Relaxed structures from a DFT study of interstitial B in a stack of orthorhombic Hf0.5Zr0.5O2 between TiN(111) electrodes with 5.6 more O per nm²

They can include metastable forms and reference structures, such as a clean host or a free molecule. Learned potentials proposed many of the starting structures, and made any amorphous part.

A periodic cell (BHf36N60O162Ti80Zr36), relaxed in r2SCAN:
375
Lattice="15.1531 0 0 0 10.5307 0 -0.4786 1.3889 25.1728" pbc="T T T"
Ti 1.715 2.541 0.018
Ti 4.65 2.607 0.015
Ti 7.679 2.566 0.011
Ti 9.167 5.139 0.037
Ti 6.136 5.234 0
Ti 1.679 7.814 0.036
Ti 7.72 7.84 0.005
Ti 4.633 7.886 0.006
Ti 10.699 7.857 0.021
Ti 3.154 10.407 0.043
Ti 9.178 10.388 0.038
Ti 3.189 5.161 0.069
N 13.759 0.88 1.034
N 12.229 3.497 0.981
N 1.643 0.813 1.12
N 4.67 0.83 1.116
N 7.681 0.822 1.121
N 10.704 0.822 1.086
N 0.166 3.473 1.064
N 6.176 3.473 1.113
N 1.63 6.07 1.109
N 4.673 6.115 1.137
N 7.684 6.086 1.123
N 10.729 6.067 1.072
N 13.766 6.134 1.1
N 0.119 8.742 1.073
N 6.182 8.735 1.106
N 12.25 8.761 1.075
N 3.171 3.446 1.167
N 9.174 3.423 1.153
N 3.157 8.706 1.165
N 9.201 8.686 1.158
Ti 12.256 1.74 2.235
Ti 13.77 4.357 2.228
Ti 0.097 1.715 2.26
Ti 3.143 1.707 2.291
Ti 6.18 1.72 2.306
Ti 9.215 1.703 2.289
Ti 1.636 4.336 2.285
Ti 4.682 4.332 2.329
Ti 7.679 4.325 2.314
Ti 10.715 4.323 2.26
Ti 0.101 6.986 2.284
Ti 3.178 6.985 2.311
Ti 6.179 6.983 2.308
Ti 9.207 6.978 2.311
Ti 12.253 6.997 2.287
Ti 1.641 9.604 2.285
Ti 4.67 9.6 2.314
Ti 7.695 9.595 2.314
Ti 10.72 9.6 2.278
Ti 13.759 9.641 2.254
N 1.628 2.596 3.523
N 10.732 2.591 3.519
N 13.757 2.605 3.497
N 0.11 5.227 3.512
N 3.152 5.228 3.545
N 9.207 5.215 3.546
N 12.247 5.231 3.499
N 1.622 7.856 3.522
N 10.731 7.854 3.541
N 13.757 7.867 3.513
N 0.116 10.5 3.513
N 3.157 10.495 3.541
N 9.205 10.473 3.548
N 12.248 10.508 3.496
N 4.673 2.586 3.556
N 7.697 2.575 3.566
N 6.18 5.223 3.56
N 7.699 7.841 3.571
N 4.675 7.856 3.563
N 6.184 10.477 3.555
Ti 12.253 3.494 4.741
Ti 12.265 8.752 4.745
Ti 4.676 0.846 4.792
Ti 7.682 0.81 4.809
Ti 10.729 0.835 4.765
Ti 13.764 0.834 4.753
Ti 1.625 0.857 4.761
Ti 0.109 3.481 4.758
Ti 3.156 3.478 4.789
Ti 6.201 3.483 4.815
Ti 9.214 3.486 4.784
Ti 1.622 6.109 4.765
Ti 4.66 6.11 4.803
Ti 7.68 6.066 4.822
Ti 10.74 6.088 4.771
Ti 13.763 6.095 4.777
Ti 0.101 8.749 4.765
Ti 3.127 8.733 4.763
Ti 6.207 8.713 4.813
Ti 9.21 8.733 4.809
N 12.259 1.739 5.934
N 3.139 1.752 5.925
N 1.627 4.372 5.934
N 10.738 4.377 5.914
N 3.125 7.003 5.944
N 12.254 6.998 5.945
N 1.63 9.641 5.93
N 10.742 9.643 5.921
N 13.753 9.63 5.947
N 0.123 1.722 5.957
N 6.177 1.708 6.006
N 9.234 1.7 5.967
N 4.654 4.33 5.982
N 7.712 4.31 6.027
N 13.75 4.359 5.962
N 6.175 6.939 6.015
N 0.124 6.981 5.962
N 9.187 6.98 6.024
N 4.66 9.618 5.965
N 7.718 9.569 6.004
Ti 1.668 2.633 7.029
Ti 13.768 2.618 7.043
Ti 10.763 2.663 7.015
Ti 12.194 5.234 7.03
Ti 3.122 5.265 7.039
Ti 1.662 7.896 7.024
Ti 4.659 7.901 7.037
Ti 10.765 7.926 7.03
Ti 13.762 7.891 7.043
Ti 0.128 10.497 7.043
Ti 12.211 10.503 7.012
Ti 3.126 10.567 7.026
Ti 7.726 2.513 7.088
Ti 4.627 2.566 7.08
Ti 6.161 5.141 7.096
Ti 0.131 5.227 7.055
Ti 9.259 5.218 7.07
Ti 6.23 10.407 7.127
Ti 9.247 10.483 7.087
Ti 7.598 7.844 7.23
O 10.774 0.912 8.234
O 3.054 8.843 8.239
O 1.614 0.918 8.295
O 3.131 3.543 8.276
O 12.281 3.513 8.343
O 1.624 6.17 8.329
O 10.743 6.189 8.268
O 12.301 8.808 8.304
O 4.545 0.805 8.452
O 7.625 0.814 8.493
O 13.976 0.83 8.525
O 6.366 3.328 8.518
O 9.382 3.321 8.498
O -0.028 3.449 8.534
O 7.582 5.879 8.524
O 13.981 6.097 8.536
O 9.427 8.614 8.499
O -0.034 8.717 8.547
O 4.567 5.845 8.579
B 6.096 8.764 8.605
Hf 5.93 1.627 9.814
Hf 0.518 1.778 9.787
Hf 13.494 4.432 9.771
Hf 6.028 6.764 9.787
Hf 0.5 7.054 9.802
O 5.182 8.736 9.783
Hf 8.083 9.537 9.793
Hf 13.475 9.687 9.753
Hf 8.092 4.204 9.873
Hf 10.696 1.988 9.965
Hf 3.364 4.599 10.011
Hf 10.604 7.214 10.025
Hf 3.402 9.766 10.004
O 12.101 5.805 10.606
O 12.133 11.099 10.619
O 1.906 3.131 10.65
O 9.283 5.764 10.699
O 1.897 8.379 10.716
O 9.43 11.096 10.714
O 4.665 3.197 10.766
O 12.039 8.532 10.825
O 7.225 2.692 10.946
O 12.08 3.275 10.874
O 1.922 5.83 10.894
O 1.957 11.079 10.864
O 6.807 5.272 11.013
O 6.95 10.72 11.015
O 14.554 3.18 11.137
O 7.073 8.004 11.146
O 14.609 11.073 11.131
O 4.56 0.72 11.156
O 9.536 3.293 11.221
O 14.596 5.817 11.152
O 14.521 8.45 11.151
O 9.423 8.602 11.168
O 4.505 6.071 11.253
O 3.918 8.974 11.891
Zr 10.87 10.005 12.044
Zr 3.151 2.059 12.062
Zr 10.882 4.689 12.091
Zr 13.075 1.903 12.156
Zr 0.893 4.472 12.178
Zr 3.06 7.159 12.237
Zr 13.052 7.185 12.156
Zr 0.853 9.798 12.156
Zr 8.45 1.663 12.343
O 10.666 6.796 12.279
Zr 5.792 9.648 12.315
Zr 5.556 4.335 12.431
Zr 8.413 6.979 12.399
O 1.681 2.981 13.425
O 11.849 3.177 13.406
O 12.422 5.617 13.367
O 1.676 8.34 13.428
O 11.918 8.509 13.416
O 2.177 10.995 13.395
O 12.32 10.953 13.404
O 6.863 3.084 13.476
O 7.095 5.747 13.496
O 2.099 5.765 13.489
O 7.115 10.997 13.502
O 6.814 8.368 13.589
O 4.316 2.57 13.714
O 9.64 10.472 13.66
O 9.68 5.147 13.765
O -0.233 10.327 13.845
O 14.234 2.405 13.888
O -0.185 5.024 13.927
O 14.227 7.674 13.873
O 9.212 2.526 14.039
O 4.757 5.137 14.126
O 4.116 7.668 14.06
O 9.182 7.812 14.1
O 4.789 10.379 14.054
Hf 10.927 6.836 14.547
Hf 10.903 1.566 14.583
Hf 0.772 1.494 14.687
Hf 13.273 4.15 14.668
Hf 3.053 4.162 14.669
Hf 8.111 4.198 14.741
Hf 0.725 6.809 14.73
Hf 3.111 9.431 14.705
Hf 13.249 9.46 14.685
Hf 5.83 1.558 14.755
Hf 5.824 6.838 14.823
Hf 8.131 9.484 14.787
O 12.207 5.573 15.837
O 11.872 2.914 15.894
O 11.861 8.195 15.888
O 12.204 10.827 15.913
O 1.766 2.894 15.953
O 6.807 2.921 16.026
O 2.118 5.537 15.985
O 7.139 5.542 16.033
O 1.757 8.176 15.985
O 2.101 10.8 15.97
O 7.132 10.833 16.025
O 6.826 8.195 16.089
O 9.811 1.009 16.332
O 9.837 6.301 16.31
O -0.282 0.99 16.422
O 4.135 3.649 16.417
O -0.274 6.27 16.449
O 14.267 8.915 16.419
O 4.775 1.054 16.498
O 9.178 3.671 16.455
O 14.24 3.654 16.46
O 4.121 8.953 16.498
O 9.18 8.959 16.494
O 4.812 6.325 16.594
Zr 10.853 4.555 17.137
Zr 13.219 1.893 17.199
Zr 13.216 7.183 17.174
Zr 10.84 9.821 17.212
Zr 3.131 1.911 17.289
Zr 8.219 1.902 17.262
Zr 0.749 4.525 17.263
Zr 5.756 4.527 17.322
Zr 8.254 7.136 17.288
Zr 3.13 7.177 17.287
Zr 0.742 9.797 17.287
Zr 5.782 9.8 17.32
O 11.847 3.191 18.45
O 12.212 5.823 18.401
O 11.873 8.458 18.457
O 12.202 11.099 18.515
O 1.775 3.221 18.571
O 6.846 3.244 18.612
O 2.101 5.846 18.573
O 7.148 5.875 18.577
O 1.783 8.489 18.587
O 2.086 11.125 18.581
O 7.151 11.133 18.556
O 6.82 8.507 18.654
O 9.782 5.19 18.82
O 14.274 2.502 18.923
O 14.267 7.812 18.916
O 9.8 10.436 18.931
O 9.23 2.535 18.974
O 4.178 2.559 19.012
O -0.296 5.167 18.967
O 4.169 7.812 19.041
O 9.247 7.813 18.972
O -0.296 10.422 19.014
O 4.739 10.447 19.03
O 4.743 5.159 19.056
Hf 13.179 4.239 19.68
Hf 10.925 6.875 19.71
Hf 0.717 1.641 19.819
Hf 5.833 1.646 19.798
Hf 10.867 1.632 19.763
Hf 8.246 4.293 19.804
Hf 0.709 6.898 19.769
Hf 5.831 6.911 19.821
Hf 3.137 9.511 19.848
Hf 8.215 9.515 19.834
Hf 13.184 9.498 19.755
Hf 3.096 4.259 19.853
O 12.185 5.566 20.914
O 11.863 2.948 21.027
O 11.838 8.221 21.027
O 7.123 5.542 21.111
O 7.131 10.822 21.092
O 12.206 10.895 21.122
O 1.714 2.948 21.164
O 6.779 2.951 21.216
O 2.083 5.598 21.166
O 9.707 6.184 21.222
O 1.69 8.228 21.18
O 2.134 10.85 21.173
O 14.232 3.618 21.325
O 6.818 8.182 21.265
O 9.258 3.572 21.435
O -0.339 6.322 21.403
O 4.736 6.271 21.45
O 14.183 8.941 21.412
O 4.771 11.535 21.446
O 9.73 11.466 21.364
O 9.257 8.826 21.481
O -0.308 11.523 21.514
O 4.13 3.612 21.552
O 4.137 8.855 21.56
Zr 8.218 1.893 22.249
Zr 10.834 9.792 22.231
Zr 3.162 1.892 22.287
Zr 13.288 2.053 22.335
Zr 10.854 4.661 22.276
Zr 8.27 7.016 22.323
Zr 3.124 7.084 22.336
Zr 0.616 9.778 22.266
Zr 0.477 4.67 22.361
Zr 5.696 4.655 22.39
Zr 5.712 9.876 22.376
Zr 13.284 7.225 22.507
O 11.716 6.226 23.298
O 14.073 5.461 23.595
O 11.814 3.2 23.72
O 9.497 5.387 23.721
O -0.322 3.006 23.809
O 6.978 5.825 23.777
O -0.285 8.406 23.815
O 11.805 8.733 23.757
O 7.155 11.025 23.782
O 5.69 3.204 23.922
O 1.45 5.738 23.887
O 4.189 5.729 23.874
O 5.687 8.493 23.947
O 1.203 10.927 23.918
O 10.196 10.918 23.934
O 4.179 10.991 23.867
O 13.285 11.149 23.874
O 8.629 2.889 23.986
O 2.702 2.999 23.967
O 8.683 8.224 23.981
O 2.687 8.303 23.963
Ti 10.139 3.957 25.145
Ti 13.357 4.037 25.065
Ti -0.378 6.634 25.095
Ti 13.281 9.271 25.106
Ti -0.318 11.896 25.138
Ti 11.745 11.906 25.137
Ti 11.801 6.69 25.166
Ti 5.689 11.878 25.155

A periodic cell (BHf36N60O162Ti80Zr36), relaxed in r2SCAN:
375
Lattice="15.1531 0 0 0 10.5307 0 -0.4786 1.3889 25.1728" pbc="T T T"
Ti 1.689 2.552 0.017
Ti 4.62 2.618 0.017
Ti 7.647 2.583 0.019
Ti 9.125 5.148 0.04
Ti 6.111 5.252 0.007
Ti 1.65 7.824 0.035
Ti 4.603 7.898 0.008
Ti 7.69 7.853 0.012
Ti 10.656 7.872 0.018
Ti 3.123 10.427 0.044
Ti 9.14 10.396 0.042
Ti 3.159 5.182 0.071
N 13.726 0.893 1.023
N 12.192 3.51 0.972
N 1.611 0.828 1.117
N 4.638 0.844 1.12
N 7.647 0.832 1.129
N 10.672 0.836 1.081
N 0.136 3.486 1.058
N 6.143 3.485 1.12
N 1.602 6.086 1.108
N 4.642 6.131 1.142
N 7.648 6.097 1.135
N 10.697 6.08 1.065
N 13.734 6.148 1.091
N 6.15 8.747 1.114
N 0.088 8.754 1.069
N 12.213 8.773 1.067
N 9.142 3.435 1.157
N 3.142 3.462 1.166
N 3.129 8.721 1.164
N 9.167 8.7 1.165
Ti 0.065 1.727 2.248
Ti 12.224 1.755 2.225
Ti 13.731 4.37 2.216
Ti 13.72 9.651 2.245
Ti 3.113 1.722 2.289
Ti 6.144 1.733 2.313
Ti 9.183 1.716 2.289
Ti 4.651 4.35 2.329
Ti 7.648 4.33 2.329
Ti 10.679 4.337 2.261
Ti 1.605 4.356 2.281
Ti 0.072 6.995 2.275
Ti 3.152 7.003 2.326
Ti 6.142 6.999 2.323
Ti 9.172 6.991 2.311
Ti 12.219 7.014 2.282
Ti 1.607 9.618 2.276
Ti 4.638 9.618 2.321
Ti 7.662 9.605 2.328
Ti 10.687 9.613 2.279
N 1.595 2.619 3.509
N 10.7 2.602 3.515
N 13.722 2.621 3.484
N 0.077 5.244 3.502
N 12.214 5.242 3.49
N 3.125 5.253 3.547
N 1.59 7.872 3.517
N 10.694 7.866 3.538
N 13.72 7.88 3.501
N 0.077 10.515 3.498
N 3.126 10.514 3.538
N 12.21 10.517 3.488
N 4.645 2.602 3.559
N 7.664 2.584 3.575
N 6.148 5.239 3.574
N 9.17 5.227 3.554
N 4.641 7.875 3.574
N 7.66 7.856 3.584
N 6.149 10.49 3.566
N 9.169 10.483 3.555
Ti 1.588 0.882 4.741
Ti 13.72 0.853 4.733
Ti 0.075 3.502 4.729
Ti 12.216 3.503 4.739
Ti 0.065 8.763 4.74
Ti 12.22 8.76 4.748
Ti 7.655 0.834 4.804
Ti 10.693 0.844 4.763
Ti 4.653 0.87 4.795
Ti 3.125 3.507 4.779
Ti 6.162 3.498 4.829
Ti 9.187 3.486 4.797
Ti 1.591 6.131 4.767
Ti 4.63 6.116 4.825
Ti 7.666 6.087 4.819
Ti 10.717 6.092 4.765
Ti 13.728 6.114 4.763
Ti 6.155 8.724 4.846
Ti 9.181 8.734 4.812
Ti 3.089 8.758 4.768
N 0.076 1.74 5.92
N 12.228 1.747 5.92
N 3.094 1.79 5.912
N 1.597 4.404 5.914
N 10.709 4.387 5.922
N 0.085 6.996 5.938
N 12.218 7.006 5.939
N 13.715 9.633 5.932
N 1.573 9.67 5.889
N 10.701 9.653 5.932
N 6.144 1.701 6.033
N 9.207 1.704 5.977
N 4.625 4.332 5.989
N 7.674 4.319 6.042
N 13.723 4.37 5.953
N 3.115 7.041 5.987
N 6.123 6.959 6.016
N 9.16 6.985 6.022
N 4.6 9.641 5.983
N 7.675 9.591 6.01
Ti 13.739 2.618 7.037
Ti 1.595 2.674 7.005
Ti 10.745 2.662 7.01
Ti 12.176 5.248 7.036
Ti 0.103 5.252 7.041
Ti 3.103 5.259 7.049
Ti 1.583 7.945 7.014
Ti 10.726 7.922 7.032
Ti 13.73 7.881 7.038
Ti 0.08 10.519 7.015
Ti 12.189 10.517 7.008
Ti 3.033 10.613 7.001
Ti 7.691 2.508 7.093
Ti 4.565 2.579 7.085
Ti 6.117 5.185 7.101
Ti 9.229 5.24 7.073
Ti 4.614 7.977 7.141
Ti 9.206 10.493 7.099
Ti 7.557 7.87 7.237
Ti 6.163 10.393 7.17
O 10.766 0.914 8.227
O 1.524 0.982 8.219
O 2.801 9.011 8.221
O 3.034 3.528 8.26
O 12.275 3.523 8.33
O 1.584 6.214 8.298
O 10.723 6.193 8.269
O 12.282 8.821 8.287
O 7.618 0.766 8.53
O 13.913 0.811 8.472
O 4.448 0.896 8.486
O 9.393 3.296 8.502
O -0.036 3.437 8.516
O 7.622 5.818 8.525
O 13.92 6.073 8.479
O 9.383 8.585 8.512
O -0.063 8.7 8.529
O 6.427 3.26 8.564
O 4.659 5.53 8.637
B 5.995 8.798 8.711
O 4.769 8.081 9.242
Hf 13.48 9.683 9.729
Hf 6.006 1.537 9.844
Hf 0.579 1.783 9.801
Hf 13.506 4.436 9.762
Hf 6.096 6.631 9.776
Hf 0.565 7.08 9.834
Hf 7.967 9.48 9.79
Hf 8.119 4.143 9.898
Hf 3.668 9.783 9.875
Hf 10.723 1.968 9.969
Hf 3.422 4.517 10.023
Hf 10.579 7.216 10.032
O 12.116 5.807 10.602
O 12.18 11.098 10.617
O 1.934 3.073 10.676
O 9.301 5.74 10.714
O 9.491 11.073 10.714
O 4.7 3.133 10.793
O 1.945 8.331 10.764
O 12.037 8.529 10.804
O 2.077 11.003 10.77
O 12.106 3.273 10.864
O 1.977 5.785 10.857
O 7.249 2.653 10.979
O 14.581 3.19 11.127
O 6.863 5.211 11.064
O 14.637 5.826 11.118
O 14.536 8.465 11.134
O 14.682 11.075 11.098
O 4.667 0.695 11.239
O 9.567 3.264 11.232
O 6.958 7.97 11.152
O 9.37 8.576 11.179
O 7.121 10.732 11.189
O 4.548 5.964 11.27
O 4.198 8.821 11.637
Zr 10.887 9.998 12.029
Zr 13.11 1.9 12.146
Zr 3.198 2.007 12.071
Zr 10.903 4.689 12.083
Zr 13.074 7.183 12.131
Zr 0.939 9.781 12.089
Zr 0.945 4.456 12.169
Zr 3.139 7.153 12.183
O 10.685 6.799 12.277
Zr 8.485 1.625 12.353
Zr 8.421 6.994 12.425
Zr 5.864 9.663 12.395
Zr 5.572 4.296 12.454
O 12.458 5.614 13.349
O 1.712 2.962 13.427
O 11.889 3.171 13.394
O 1.773 8.353 13.405
O 11.969 8.495 13.404
O 12.359 10.939 13.383
O 2.225 10.976 13.356
O 6.895 3.081 13.515
O 7.126 5.75 13.524
O 2.148 5.765 13.463
O 6.912 8.372 13.618
O 7.176 11.02 13.621
O 4.353 2.557 13.732
O 9.688 10.456 13.663
O 9.715 5.144 13.768
O 14.285 7.669 13.844
O -0.18 10.315 13.81
O 14.266 2.395 13.885
O -0.142 5.014 13.913
O 9.258 2.524 14.049
O 4.204 7.71 13.992
O 4.778 5.139 14.136
O 9.233 7.812 14.118
O 4.804 10.381 14.061
Hf 10.967 6.831 14.538
Hf 10.942 1.557 14.567
Hf 0.803 1.474 14.664
Hf 3.083 4.149 14.659
Hf 13.311 4.147 14.653
Hf 0.774 6.803 14.7
Hf 3.139 9.417 14.726
Hf 13.306 9.456 14.656
Hf 5.859 1.564 14.798
Hf 8.155 4.186 14.751
Hf 5.862 6.832 14.83
Hf 8.195 9.495 14.836
O 12.247 5.568 15.826
O 11.903 2.911 15.884
O 11.903 8.192 15.877
O 12.249 10.823 15.895
O 1.789 2.888 15.952
O 2.155 5.53 15.975
O 1.796 8.163 15.974
O 2.129 10.796 15.96
O 6.845 2.906 16.061
O 7.174 5.525 16.053
O 6.865 8.179 16.111
O 7.158 10.81 16.091
O 9.834 0.981 16.314
O 9.874 6.287 16.308
O -0.251 0.983 16.406
O 4.171 3.634 16.416
O -0.236 6.266 16.423
O 14.305 8.909 16.406
O 4.795 1.034 16.527
O 9.215 3.651 16.469
O 14.268 3.651 16.453
O 4.157 8.93 16.499
O 9.227 8.934 16.529
O 4.84 6.314 16.59
Zr 10.889 4.549 17.124
Zr 13.252 1.891 17.182
Zr 0.78 4.52 17.246
Zr 13.254 7.172 17.158
Zr 10.894 9.818 17.198
Zr 3.153 1.912 17.289
Zr 8.258 1.883 17.282
Zr 5.788 4.518 17.334
Zr 8.294 7.116 17.299
Zr 3.161 7.163 17.29
Zr 0.767 9.793 17.283
Zr 5.809 9.783 17.35
O 11.874 3.182 18.442
O 12.242 5.817 18.392
O 11.903 8.448 18.451
O 12.236 11.091 18.499
O 1.798 3.218 18.569
O 6.874 3.243 18.639
O 2.126 5.838 18.573
O 7.173 5.872 18.594
O 1.81 8.481 18.578
O 2.112 11.119 18.58
O 7.18 11.132 18.593
O 6.851 8.504 18.68
O 9.807 5.19 18.806
O 14.299 2.497 18.915
O 14.297 7.809 18.905
O 9.831 10.436 18.917
O 9.261 2.534 18.99
O 4.201 2.556 19.019
O -0.273 5.165 18.952
O 4.198 7.81 19.043
O 9.271 7.807 18.992
O -0.27 10.417 19.007
O 4.763 5.158 19.062
O 4.765 10.44 19.057
Hf 13.206 4.236 19.668
Hf 10.953 6.869 19.702
Hf 13.209 9.493 19.746
Hf 0.74 1.64 19.816
Hf 5.854 1.645 19.816
Hf 10.901 1.623 19.754
Hf 8.282 4.297 19.811
Hf 0.732 6.893 19.762
Hf 5.856 6.908 19.834
Hf 3.153 9.506 19.849
Hf 8.255 9.518 19.84
Hf 3.116 4.254 19.854
O 12.211 5.563 20.91
O 11.882 2.95 21.023
O 11.858 8.22 21.023
O 7.148 5.536 21.125
O 7.164 10.814 21.113
O 12.228 10.892 21.108
O 1.73 2.946 21.161
O 6.794 2.943 21.247
O 2.105 5.597 21.172
O 9.725 6.166 21.203
O 1.706 8.226 21.171
O 2.154 10.849 21.178
O 14.255 3.615 21.313
O 6.831 8.177 21.291
O 9.753 11.457 21.348
O -0.32 6.318 21.395
O 14.204 8.935 21.403
O 9.277 3.564 21.451
O 4.757 6.263 21.461
O 9.282 8.816 21.497
O -0.294 11.518 21.51
O 4.798 11.528 21.468
O 4.146 3.606 21.555
O 4.149 8.848 21.564
Zr 10.853 9.797 22.228
Zr 3.181 1.889 22.295
Zr 8.245 1.881 22.256
Zr 13.304 2.053 22.326
Zr 10.872 4.66 22.269
Zr 8.299 6.997 22.333
Zr 3.142 7.089 22.338
Zr 0.633 9.773 22.262
Zr 5.714 4.643 22.39
Zr 0.493 4.667 22.355
Zr 5.739 9.858 22.371
Zr 13.296 7.216 22.491
O 11.717 6.232 23.286
O 14.067 5.456 23.578
O 11.793 3.207 23.715
O 9.486 5.419 23.708
O -0.343 3.005 23.804
O 6.962 5.821 23.798
O -0.307 8.412 23.812
O 11.774 8.729 23.77
O 7.129 11.027 23.796
O 5.657 3.212 23.936
O 1.425 5.747 23.897
O 4.164 5.75 23.885
O 1.175 10.932 23.922
O 10.156 10.93 23.921
O 4.143 11.013 23.881
O 13.252 11.154 23.866
O 8.595 2.907 23.994
O 2.676 3.014 23.96
O 8.642 8.235 23.991
O 2.66 8.317 23.954
O 5.658 8.499 23.959
Ti 11.712 1.386 25.129
Ti 10.1 3.976 25.139
Ti 13.329 4.053 25.05
Ti -0.407 6.64 25.084
Ti 13.255 9.284 25.102
Ti -0.346 11.905 25.134
Ti 11.772 6.704 25.151
Ti 5.656 11.891 25.16
